Relaxed structures from a DFT study of Sc on Ir's site at the coherent twin boundary on (111) in Ir (Fm-3m)

They can include metastable forms and reference structures, such as a clean host or a free molecule. Learned potentials proposed many of the starting structures, and made any amorphous part.

A guest at one site (Ir191Sc), relaxed in r2SCAN:
192
Lattice="8.1569 -4.7094 0 0 9.4187 0 0 0 35.5277" pbc="T T T"
Ir 5.438 -3.14 2.211
Ir 1.36 -0.783 2.208
Ir 4.078 -0.783 2.208
Ir 6.798 -0.785 2.216
Ir 0.002 1.569 2.208
Ir 2.719 1.57 2.22
Ir 5.436 1.569 2.208
Ir 1.361 3.923 2.208
Ir 4.077 3.923 2.208
Ir 6.797 3.924 2.216
Ir 0 6.279 2.211
Ir 2.719 6.28 2.216
Ir 6.802 -3.92 4.439
Ir 5.432 -1.568 4.439
Ir 8.14 -1.56 4.409
Ir 1.361 0.786 4.441
Ir 4.077 0.786 4.441
Ir 6.793 0.79 4.439
Ir 2.719 3.138 4.441
Ir 5.455 3.149 4.409
Ir 1.358 5.488 4.439
Ir 4.08 5.488 4.439
Ir 2.719 7.829 4.409
Ir 0.006 7.85 4.439
Ir 4.076 -2.354 6.645
Ir 6.799 -2.353 6.645
Ir 2.719 -0.008 6.645
Ir 1.353 2.359 6.645
Ir 4.085 2.359 6.645
Ir 6.796 2.357 6.645
Ir -0.001 4.707 6.645
Ir 5.439 4.707 6.645
Ir 1.362 7.065 6.645
Ir 0.011 0.006 6.656
Ir 5.427 0.006 6.656
Ir 2.719 4.697 6.656
Ir 5.438 -3.14 8.878
Ir 8.136 -3.141 8.878
Ir 4.09 -0.802 8.878
Ir 6.796 -0.784 8.878
Sc 2.719 1.57 8.878
Ir 5.459 1.568 8.878
Ir 1.35 3.943 8.878
Ir 4.087 3.943 8.878
Ir 6.799 3.925 8.878
Ir 0 6.279 8.878
Ir 2.719 6.278 8.878
Ir 1.348 8.617 8.878
Ir 4.076 -2.354 11.112
Ir 6.799 -2.353 11.112
Ir 0.011 0.006 11.101
Ir 2.719 -0.008 11.112
Ir 5.427 0.006 11.101
Ir 1.353 2.359 11.112
Ir 4.085 2.359 11.112
Ir 6.796 2.357 11.112
Ir -0.001 4.707 11.112
Ir 2.719 4.697 11.101
Ir 5.439 4.707 11.112
Ir 1.362 7.065 11.112
Ir 6.802 -3.92 13.318
Ir 5.432 -1.568 13.318
Ir 8.14 -1.56 13.348
Ir 1.361 0.786 13.316
Ir 4.077 0.786 13.316
Ir 6.793 0.79 13.318
Ir 2.719 3.138 13.316
Ir 5.455 3.149 13.348
Ir 1.358 5.488 13.318
Ir 4.08 5.488 13.318
Ir 2.719 7.829 13.348
Ir 0.006 7.85 13.318
Ir 5.438 -3.14 15.546
Ir 1.36 -0.783 15.549
Ir 4.078 -0.783 15.549
Ir 6.798 -0.785 15.54
Ir 0.002 1.569 15.549
Ir 2.719 1.57 15.537
Ir 5.436 1.569 15.549
Ir 1.361 3.923 15.549
Ir 4.077 3.923 15.549
Ir 6.797 3.924 15.54
Ir 0 6.279 15.546
Ir 2.719 6.28 15.54
Ir 6.796 -2.354 17.766
Ir 2.719 0.001 17.764
Ir 5.44 -0.001 17.761
Ir 8.156 0.001 17.766
Ir 1.36 2.354 17.764
Ir 4.078 2.354 17.764
Ir 6.798 2.355 17.766
Ir 2.719 4.712 17.761
Ir 5.439 4.71 17.766
Ir 8.155 4.708 17.761
Ir 1.36 7.063 17.766
Ir 4.078 7.063 17.766
Ir 6.797 -3.924 19.983
Ir 2.719 -1.569 19.984
Ir 5.438 -1.57 19.983
Ir 1.361 0.786 19.985
Ir 4.077 0.786 19.985
Ir 6.797 0.785 19.983
Ir 0 3.139 19.984
Ir 2.719 3.138 19.985
Ir 5.437 3.139 19.984
Ir 1.359 5.494 19.983
Ir 4.079 5.494 19.983
Ir 0 7.849 19.983
Ir 5.438 -3.14 22.206
Ir 1.359 -0.785 22.206
Ir 4.078 -0.785 22.206
Ir 6.797 -0.785 22.204
Ir 0 1.57 22.206
Ir 2.719 1.57 22.208
Ir 5.438 1.57 22.206
Ir 1.359 3.925 22.206
Ir 4.079 3.925 22.206
Ir 6.798 3.925 22.204
Ir 0 6.279 22.206
Ir 2.719 6.279 22.204
Ir 4.078 -2.355 24.414
Ir 6.797 -2.355 24.414
Ir -0.001 0 24.414
Ir 2.719 0 24.414
Ir 5.439 0 24.414
Ir 1.36 2.355 24.414
Ir 4.078 2.355 24.414
Ir 6.797 2.355 24.414
Ir 0 4.709 24.414
Ir 2.719 4.71 24.414
Ir 5.438 4.709 24.414
Ir 1.36 7.064 24.414
Ir 6.797 -3.925 26.642
Ir 2.719 -1.57 26.642
Ir 5.438 -1.57 26.642
Ir 1.36 0.785 26.642
Ir 4.078 0.785 26.642
Ir 6.798 0.785 26.642
Ir 0 3.14 26.642
Ir 2.719 3.139 26.642
Ir 5.438 3.14 26.642
Ir 1.359 5.495 26.642
Ir 4.079 5.495 26.642
Ir 0 7.849 26.642
Ir 4.078 -2.355 28.871
Ir 6.797 -2.355 28.871
Ir -0.001 0 28.871
Ir 2.719 0 28.871
Ir 5.439 0 28.871
Ir 1.36 2.355 28.871
Ir 4.078 2.355 28.871
Ir 6.797 2.355 28.871
Ir 0 4.709 28.871
Ir 2.719 4.71 28.871
Ir 5.438 4.709 28.871
Ir 1.36 7.064 28.871
Ir 5.438 -3.14 31.078
Ir 1.359 -0.785 31.078
Ir 4.078 -0.785 31.078
Ir 6.797 -0.785 31.08
Ir 0 1.57 31.078
Ir 2.719 1.57 31.076
Ir 5.438 1.57 31.078
Ir 1.359 3.925 31.078
Ir 4.079 3.925 31.078
Ir 6.798 3.925 31.08
Ir 0 6.279 31.078
Ir 2.719 6.279 31.08
Ir 6.797 -3.924 33.302
Ir 2.719 -1.569 33.301
Ir 5.438 -1.57 33.302
Ir 1.361 0.786 33.3
Ir 4.077 0.786 33.3
Ir 6.797 0.785 33.302
Ir 0 3.139 33.301
Ir 2.719 3.138 33.3
Ir 5.437 3.139 33.301
Ir 1.359 5.494 33.302
Ir 4.079 5.494 33.302
Ir 0 7.849 33.302
Ir 6.796 -2.354 35.519
Ir 2.719 0.001 35.52
Ir 5.44 -0.001 35.523
Ir 8.156 0.001 35.519
Ir 1.36 2.354 35.52
Ir 4.078 2.354 35.52
Ir 6.798 2.355 35.519
Ir 2.719 4.712 35.523
Ir 5.439 4.71 35.519
Ir 8.155 4.708 35.523
Ir 1.36 7.063 35.519
Ir 4.078 7.063 35.519

A guest at one site (Ir191Sc), relaxed in r2SCAN:
192
Lattice="8.1569 -4.7094 0 0 9.4187 0 0 0 35.5277" pbc="T T T"
Ir 0 0 -0.003
Ir 5.426 -3.133 2.19
Ir 1.358 -0.784 2.214
Ir 4.074 -0.781 2.214
Ir 6.796 -0.79 2.214
Ir 0 1.568 2.214
Ir 2.731 1.577 2.19
Ir 5.443 1.571 2.214
Ir 1.361 3.919 2.214
Ir 4.082 3.928 2.214
Ir 6.799 3.925 2.214
Ir 0 6.265 2.19
Ir 2.714 6.281 2.214
Ir 6.789 -3.919 4.421
Ir 2.71 -1.565 4.448
Ir 5.435 -1.571 4.437
Ir 1.368 0.79 4.421
Ir 4.079 0.787 4.437
Ir 6.799 0.783 4.437
Ir 0 3.13 4.448
Ir 2.721 3.139 4.437
Ir 5.446 3.145 4.448
Ir 1.358 5.493 4.437
Ir 4.078 5.497 4.437
Ir 0 7.839 4.421
Ir 4.079 -2.355 6.65
Ir 6.794 -2.351 6.65
Ir 2.724 0.001 6.65
Ir 5.438 0 6.646
Ir 6.795 2.35 6.65
Ir 1.363 2.359 6.65
Ir 4.078 2.354 6.65
Ir 0 4.71 6.65
Ir 2.719 4.709 6.646
Ir 5.433 4.71 6.65
Ir 1.361 7.059 6.65
Sc 0 0 6.689
Ir 5.447 -3.145 8.875
Ir 1.388 -0.801 8.901
Ir 4.081 -0.783 8.879
Ir 6.794 -0.784 8.879
Ir 0 1.603 8.901
Ir 2.71 1.565 8.875
Ir 5.439 1.567 8.879
Ir 1.362 3.925 8.879
Ir 4.076 3.927 8.879
Ir 6.769 3.908 8.901
Ir 0 6.289 8.875
Ir 2.718 6.276 8.879
Ir 4.078 -2.354 11.113
Ir 6.79 -2.355 11.118
Ir 0 0 11.092
Ir 2.722 0.006 11.118
Ir 5.438 0 11.113
Ir 6.801 2.349 11.118
Ir 1.367 2.355 11.118
Ir 4.079 2.355 11.113
Ir 0 4.709 11.113
Ir 2.719 4.709 11.113
Ir 5.434 4.715 11.118
Ir 1.356 7.058 11.118
Ir 6.799 -3.925 13.319
Ir 2.719 -1.57 13.323
Ir 5.436 -1.569 13.323
Ir 1.358 0.784 13.319
Ir 4.079 0.786 13.323
Ir 6.798 0.783 13.323
Ir 0 3.14 13.323
Ir 2.72 3.14 13.323
Ir 5.438 3.14 13.323
Ir 1.359 5.493 13.323
Ir 4.077 5.495 13.323
Ir 0 7.85 13.319
Ir 5.438 -3.14 15.545
Ir 1.359 -0.785 15.543
Ir 4.079 -0.784 15.545
Ir 6.797 -0.785 15.545
Ir 0 1.569 15.543
Ir 2.719 1.57 15.545
Ir 5.438 1.569 15.545
Ir 1.36 3.924 15.545
Ir 4.078 3.925 15.545
Ir 6.798 3.925 15.543
Ir 0 6.279 15.545
Ir 2.719 6.279 15.545
Ir 4.079 -2.355 17.762
Ir 6.798 -2.355 17.764
Ir 0 0 17.764
Ir 2.718 0 17.764
Ir 5.438 0 17.763
Ir 1.359 2.354 17.764
Ir 4.078 2.354 17.762
Ir 6.798 2.355 17.764
Ir 0 4.71 17.762
Ir 2.719 4.709 17.763
Ir 5.438 4.709 17.764
Ir 1.359 7.064 17.764
Ir 6.797 -3.925 19.983
Ir 2.719 -1.57 19.982
Ir 5.438 -1.57 19.982
Ir 1.359 0.785 19.983
Ir 4.079 0.785 19.982
Ir 6.797 0.785 19.982
Ir 0 3.14 19.982
Ir 2.719 3.14 19.982
Ir 5.438 3.139 19.982
Ir 1.36 5.494 19.982
Ir 4.078 5.494 19.982
Ir 0 7.849 19.983
Ir 5.438 -3.14 22.205
Ir 1.359 -0.785 22.205
Ir 4.079 -0.785 22.205
Ir 6.797 -0.785 22.205
Ir 0 1.569 22.205
Ir 2.719 1.57 22.205
Ir 5.438 1.57 22.205
Ir 1.359 3.925 22.205
Ir 4.078 3.924 22.205
Ir 6.798 3.925 22.205
Ir 0 6.279 22.205
Ir 2.719 6.279 22.205
Ir 4.078 -2.355 24.413
Ir 6.797 -2.354 24.413
Ir 0 0 24.412
Ir 2.719 0 24.413
Ir 5.438 0 24.413
Ir 1.36 2.355 24.413
Ir 4.078 2.355 24.413
Ir 6.797 2.354 24.413
Ir 0 4.709 24.413
Ir 2.719 4.709 24.413
Ir 5.438 4.709 24.413
Ir 1.36 7.064 24.413
Ir 6.798 -3.925 26.641
Ir 2.719 -1.57 26.641
Ir 5.438 -1.57 26.641
Ir 1.359 0.785 26.641
Ir 4.078 0.785 26.641
Ir 6.798 0.785 26.641
Ir 0 3.14 26.641
Ir 2.719 3.139 26.641
Ir 5.438 3.139 26.641
Ir 1.359 5.495 26.641
Ir 4.079 5.494 26.641
Ir 0 7.85 26.641
Ir 4.078 -2.354 28.871
Ir 6.797 -2.354 28.869
Ir 0 0 28.869
Ir 2.72 0 28.869
Ir 5.438 0 28.869
Ir 1.36 2.355 28.869
Ir 4.079 2.355 28.871
Ir 6.797 2.354 28.869
Ir 0 4.709 28.871
Ir 2.719 4.709 28.869
Ir 5.437 4.709 28.869
Ir 1.36 7.064 28.869
Ir 5.438 -3.14 31.077
Ir 1.358 -0.784 31.075
Ir 4.078 -0.785 31.078
Ir 6.797 -0.785 31.078
Ir 0 1.568 31.075
Ir 2.718 1.57 31.077
Ir 5.438 1.57 31.078
Ir 1.36 3.924 31.078
Ir 4.079 3.925 31.078
Ir 6.799 3.925 31.075
Ir 0 6.28 31.077
Ir 2.719 6.279 31.078
Ir 6.798 -3.925 33.3
Ir 2.72 -1.57 33.301
Ir 5.437 -1.57 33.299
Ir 1.359 0.785 33.3
Ir 4.079 0.786 33.299
Ir 6.798 0.784 33.299
Ir 0 3.141 33.301
Ir 2.72 3.14 33.299
Ir 5.437 3.139 33.301
Ir 1.359 5.493 33.299
Ir 4.078 5.495 33.299
Ir 0 7.849 33.3
Ir 4.079 -2.355 35.524
Ir 6.798 -2.354 35.515
Ir 2.719 -0.001 35.515
Ir 5.438 0 35.519
Ir 1.359 2.355 35.515
Ir 4.077 2.354 35.524
Ir 6.797 2.355 35.515
Ir 0 4.711 35.524
Ir 2.719 4.709 35.519
Ir 5.438 4.708 35.515
Ir 1.36 7.065 35.515

A guest at one site (Ir191Sc), relaxed in r2SCAN:
192
Lattice="8.1569 -4.7094 0 0 9.4187 0 0 0 35.5277" pbc="T T T"
Ir 5.438 -3.137 2.214
Ir 8.147 -3.134 2.194
Ir 4.07 -0.78 2.223
Ir 6.795 -0.786 2.214
Ir 2.729 1.575 2.194
Ir 5.438 1.572 2.214
Ir 1.359 3.915 2.223
Ir 4.081 3.923 2.214
Ir 6.805 3.929 2.223
Ir 0.002 6.278 2.214
Ir 2.717 6.278 2.214
Ir 1.359 8.622 2.194
Ir 5.437 -1.569 4.441
Ir 8.152 -1.564 4.441
Sc 1.359 0.785 4.43
Ir 4.086 0.786 4.441
Ir 6.797 0.785 4.441
Ir 2.724 3.146 4.441
Ir 5.439 3.14 4.441
Ir 8.154 3.132 4.441
Ir 1.359 5.493 4.441
Ir 4.078 5.494 4.441
Ir 6.79 5.495 4.441
Ir 2.722 7.842 4.441
Ir 6.806 -2.359 6.642
Ir 4.07 2.35 6.642
Ir 1.359 7.074 6.642
Ir 4.081 -2.353 6.651
Ir 2.722 -0.002 6.669
Ir 5.438 -0.003 6.651
Ir 1.359 2.358 6.669
Ir 6.795 2.356 6.651
Ir 0.002 4.71 6.651
Ir 2.716 4.71 6.651
Ir 5.438 4.707 6.651
Ir 8.154 4.708 6.669
Ir 8.154 -3.138 8.884
Ir 4.089 -0.791 8.911
Ir 6.803 -0.785 8.88
Ir 2.722 1.572 8.884
Ir 5.435 1.565 8.88
Ir 8.154 1.575 8.88
Ir 1.359 3.937 8.911
Ir 4.073 3.925 8.88
Ir 6.787 3.918 8.911
Ir 2.722 6.284 8.88
Ir 5.441 6.274 8.88
Ir 1.359 8.63 8.884
Ir 4.081 -2.355 11.115
Ir 6.798 -2.355 11.113
Ir 0 0 11.113
Ir 2.719 0 11.113
Ir 5.44 -0.002 11.115
Ir 1.359 2.355 11.113
Ir 4.078 2.354 11.113
Ir 6.795 2.354 11.115
Ir 0.001 4.712 11.115
Ir 2.718 4.712 11.115
Ir 5.436 4.708 11.115
Ir 1.359 7.065 11.113
Ir 6.798 -3.924 13.322
Ir 2.718 -1.57 13.322
Ir 5.438 -1.57 13.323
Ir 1.359 0.785 13.321
Ir 4.078 0.785 13.322
Ir 6.797 0.785 13.319
Ir 0 3.139 13.322
Ir 2.719 3.139 13.322
Ir 5.438 3.14 13.323
Ir 1.359 5.494 13.323
Ir 4.078 5.494 13.319
Ir 0.001 7.849 13.322
Ir 5.439 -3.139 15.545
Ir 1.359 -0.785 15.544
Ir 4.079 -0.785 15.544
Ir 6.798 -0.786 15.545
Ir 0 1.57 15.544
Ir 2.719 1.57 15.544
Ir 5.437 1.57 15.545
Ir 1.359 3.925 15.544
Ir 4.078 3.924 15.545
Ir 6.797 3.924 15.544
Ir 0.001 6.28 15.545
Ir 2.718 6.28 15.545
Ir 4.079 -2.355 17.763
Ir 6.798 -2.355 17.763
Ir 0 0 17.763
Ir 2.719 0 17.763
Ir 5.438 0 17.763
Ir 1.359 2.355 17.763
Ir 4.078 2.355 17.763
Ir 6.797 2.355 17.763
Ir 0 4.71 17.763
Ir 2.719 4.71 17.763
Ir 5.438 4.709 17.763
Ir 1.359 7.064 17.763
Ir 6.797 -3.924 19.982
Ir 2.719 -1.57 19.982
Ir 5.438 -1.57 19.982
Ir 1.359 0.785 19.983
Ir 4.078 0.785 19.982
Ir 6.797 0.785 19.982
Ir 0 3.139 19.982
Ir 2.719 3.139 19.982
Ir 5.438 3.14 19.982
Ir 1.359 5.494 19.982
Ir 4.078 5.494 19.982
Ir 0 7.849 19.982
Ir 5.438 -3.14 22.204
Ir 1.359 -0.785 22.204
Ir 4.079 -0.785 22.204
Ir 6.797 -0.785 22.204
Ir 0 1.57 22.204
Ir 2.719 1.57 22.204
Ir 5.438 1.57 22.204
Ir 1.359 3.925 22.204
Ir 4.079 3.924 22.204
Ir 6.797 3.924 22.204
Ir 0 6.279 22.204
Ir 2.719 6.279 22.204
Ir 4.079 -2.355 24.412
Ir 6.797 -2.354 24.411
Ir 0 0 24.411
Ir 2.719 0 24.411
Ir 5.438 0 24.412
Ir 1.359 2.354 24.411
Ir 4.079 2.355 24.411
Ir 6.797 2.355 24.412
Ir 0 4.71 24.412
Ir 2.719 4.709 24.412
Ir 5.438 4.709 24.412
Ir 1.359 7.063 24.411
Ir 6.797 -3.924 26.639
Ir 2.719 -1.57 26.639
Ir 5.438 -1.57 26.642
Ir 1.359 0.785 26.639
Ir 4.078 0.785 26.639
Ir 6.797 0.785 26.639
Ir 0 3.139 26.639
Ir 2.719 3.139 26.639
Ir 5.438 3.14 26.642
Ir 1.359 5.494 26.642
Ir 4.078 5.494 26.639
Ir 0 7.849 26.639
Ir 4.078 -2.354 28.869
Ir 6.798 -2.355 28.867
Ir 0.001 0.001 28.866
Ir 2.718 0.001 28.866
Ir 5.438 0 28.869
Ir 1.359 2.353 28.866
Ir 4.078 2.354 28.867
Ir 6.797 2.355 28.869
Ir 0 4.709 28.869
Ir 2.719 4.709 28.869
Ir 5.438 4.709 28.869
Ir 1.359 7.065 28.867
Ir 5.437 -3.139 31.075
Ir 1.359 -0.785 31.075
Ir 4.079 -0.785 31.078
Ir 6.796 -0.785 31.075
Ir 0 1.57 31.075
Ir 2.719 1.57 31.075
Ir 5.439 1.571 31.075
Ir 1.359 3.926 31.078
Ir 4.08 3.925 31.075
Ir 6.796 3.924 31.078
Ir 0 6.278 31.075
Ir 2.719 6.278 31.075
Ir 6.798 -3.925 33.294
Ir 2.719 -1.569 33.294
Ir 5.439 -1.57 33.302
Ir 1.359 0.785 33.304
Ir 4.078 0.784 33.294
Ir 6.797 0.785 33.299
Ir 0.001 3.14 33.294
Ir 2.718 3.14 33.294
Ir 5.437 3.139 33.302
Ir 1.359 5.495 33.302
Ir 4.078 5.494 33.299
Ir 0 7.849 33.294
Ir 6.783 -2.347 35.495
Ir 0.001 0 35.519
Ir 2.718 0 35.519
Ir 5.434 0.004 35.522
Ir 8.155 -0.005 35.522
Ir 1.359 2.354 35.519
Ir 4.092 2.363 35.495
Ir 6.803 2.356 35.522
Ir 2.721 4.704 35.522
Ir 5.441 4.713 35.522
Ir 1.359 7.048 35.495
Ir 4.073 7.065 35.522

A guest at one site (Ir191Sc), relaxed in r2SCAN:
192
Lattice="8.1569 -4.7094 0 0 9.4187 0 0 0 35.5277" pbc="T T T"
Ir 0.008 0.005 0.003
Ir 5.43 0.005 0.003
Ir 2.719 4.7 0.003
Ir 5.438 -3.14 2.217
Ir 8.149 -3.14 2.216
Ir 4.083 -0.792 2.216
Ir 6.797 -0.785 2.217
Sc 2.719 1.57 2.215
Ir 5.446 1.569 2.216
Ir 1.356 3.932 2.216
Ir 4.082 3.932 2.216
Ir 6.797 3.924 2.217
Ir 0 6.279 2.217
Ir 2.719 6.279 2.217
Ir 1.355 8.627 2.216
Ir 2.719 -1.561 4.433
Ir 5.44 -1.568 4.443
Ir 6.797 0.783 4.443
Ir 0.008 3.135 4.433
Ir 5.43 3.135 4.433
Ir 8.155 3.141 4.443
Ir 1.362 5.495 4.443
Ir 4.076 5.495 4.443
Ir 6.798 5.492 4.443
Ir 1.349 0.779 4.461
Ir 4.088 0.779 4.461
Ir 2.719 3.151 4.461
Ir 6.801 -2.359 6.651
Ir 4.08 -2.349 6.651
Ir 2.719 0.001 6.654
Ir 5.453 -0.009 6.678
Ir 1.361 2.354 6.654
Ir 4.077 2.354 6.654
Ir 6.794 2.351 6.651
Ir 0.005 4.708 6.651
Ir 2.719 4.727 6.678
Ir 5.433 4.708 6.651
Ir 8.142 4.701 6.678
Ir 1.358 7.069 6.651
Ir 5.438 -3.14 8.882
Ir 1.36 -0.785 8.889
Ir 4.078 -0.785 8.889
Ir 6.795 -0.783 8.88
Ir 0 1.57 8.889
Ir 2.719 1.57 8.878
Ir 5.438 1.57 8.889
Ir 1.359 3.924 8.889
Ir 4.079 3.924 8.889
Ir 6.8 3.926 8.88
Ir 0 6.279 8.882
Ir 2.719 6.276 8.88
Ir 6.797 -2.353 11.112
Ir 0 0 11.115
Ir 2.719 0 11.112
Ir 5.438 0 11.115
Ir 8.155 0 11.112
Ir 1.36 2.355 11.112
Ir 4.078 2.355 11.112
Ir 6.798 2.357 11.112
Ir 2.719 4.709 11.115
Ir 5.44 4.709 11.112
Ir 1.361 7.063 11.112
Ir 4.077 7.063 11.112
Ir 6.797 -3.925 13.321
Ir 2.719 -1.57 13.32
Ir 5.438 -1.57 13.321
Ir 1.359 0.785 13.321
Ir 4.079 0.785 13.321
Ir 6.798 0.785 13.321
Ir 0 3.14 13.32
Ir 2.719 3.14 13.321
Ir 5.438 3.14 13.32
Ir 1.36 5.495 13.321
Ir 4.078 5.495 13.321
Ir 0 7.849 13.321
Ir 5.438 -3.14 15.543
Ir 1.36 -0.785 15.543
Ir 4.078 -0.785 15.543
Ir 6.797 -0.785 15.542
Ir 0 1.57 15.543
Ir 2.719 1.57 15.542
Ir 5.438 1.57 15.543
Ir 1.359 3.924 15.543
Ir 4.079 3.924 15.543
Ir 6.797 3.924 15.542
Ir 0 6.279 15.543
Ir 2.719 6.279 15.542
Ir 4.078 -2.354 17.762
Ir 6.798 -2.354 17.762
Ir 0 0 17.762
Ir 2.719 0 17.762
Ir 5.438 0 17.762
Ir 1.36 2.355 17.762
Ir 4.078 2.355 17.762
Ir 6.797 2.355 17.762
Ir 0 4.709 17.762
Ir 2.719 4.709 17.762
Ir 5.438 4.709 17.762
Ir 1.36 7.064 17.762
Ir 6.797 -3.925 19.981
Ir 2.719 -1.57 19.981
Ir 5.438 -1.57 19.981
Ir 1.359 0.785 19.98
Ir 4.079 0.785 19.98
Ir 6.798 0.785 19.981
Ir 0 3.14 19.981
Ir 2.719 3.14 19.98
Ir 5.438 3.14 19.981
Ir 1.36 5.495 19.981
Ir 4.078 5.495 19.981
Ir 0 7.849 19.981
Ir 5.438 -3.14 22.203
Ir 1.36 -0.785 22.203
Ir 4.078 -0.785 22.203
Ir 6.797 -0.785 22.203
Ir 0 1.57 22.203
Ir 2.719 1.57 22.202
Ir 5.438 1.57 22.203
Ir 1.359 3.924 22.203
Ir 4.079 3.924 22.203
Ir 6.797 3.925 22.203
Ir 0 6.279 22.203
Ir 2.719 6.279 22.203
Ir 4.078 -2.355 24.411
Ir 6.797 -2.355 24.411
Ir 0 0 24.411
Ir 2.719 0 24.409
Ir 5.438 0 24.411
Ir 1.359 2.355 24.409
Ir 4.078 2.355 24.409
Ir 6.798 2.355 24.411
Ir 0 4.709 24.411
Ir 2.719 4.71 24.411
Ir 5.438 4.709 24.411
Ir 1.359 7.064 24.411
Ir 6.797 -3.924 26.64
Ir 2.719 -1.568 26.639
Ir 5.438 -1.57 26.64
Ir 1.361 0.786 26.636
Ir 4.077 0.786 26.636
Ir 6.797 0.785 26.64
Ir 0.001 3.139 26.639
Ir 2.719 3.138 26.636
Ir 5.437 3.139 26.639
Ir 1.359 5.494 26.64
Ir 4.079 5.494 26.64
Ir 0 7.849 26.64
Ir 6.797 -2.354 28.866
Ir 2.719 0.001 28.867
Ir 5.44 -0.001 28.869
Ir 8.156 0 28.866
Ir 1.36 2.354 28.867
Ir 4.078 2.354 28.867
Ir 6.798 2.355 28.866
Ir 2.719 4.711 28.869
Ir 5.439 4.71 28.866
Ir 8.155 4.708 28.869
Ir 1.36 7.063 28.866
Ir 4.078 7.063 28.866
Ir 5.438 -3.14 31.075
Ir 1.359 -0.784 31.071
Ir 4.079 -0.784 31.071
Ir 6.799 -0.786 31.079
Ir 0 1.569 31.071
Ir 2.719 1.57 31.08
Ir 5.438 1.569 31.071
Ir 1.36 3.924 31.071
Ir 4.078 3.924 31.071
Ir 6.796 3.924 31.079
Ir 0 6.279 31.075
Ir 2.719 6.281 31.079
Ir 6.801 -3.92 33.301
Ir 5.432 -1.569 33.301
Ir 8.143 -1.562 33.275
Ir 1.36 0.785 33.3
Ir 4.078 0.785 33.3
Ir 6.794 0.789 33.301
Ir 2.719 3.139 33.3
Ir 5.451 3.147 33.275
Ir 1.358 5.489 33.301
Ir 4.08 5.489 33.301
Ir 2.719 7.833 33.275
Ir 0.005 7.85 33.301
Ir 6.797 -2.352 35.522
Ir 2.719 -0.011 35.503
Ir 8.155 -0.001 35.522
Ir 1.35 2.36 35.503
Ir 4.088 2.36 35.503
Ir 6.797 2.357 35.522
Ir 5.44 4.708 35.522
Ir 1.362 7.063 35.522
Ir 4.076 7.063 35.522
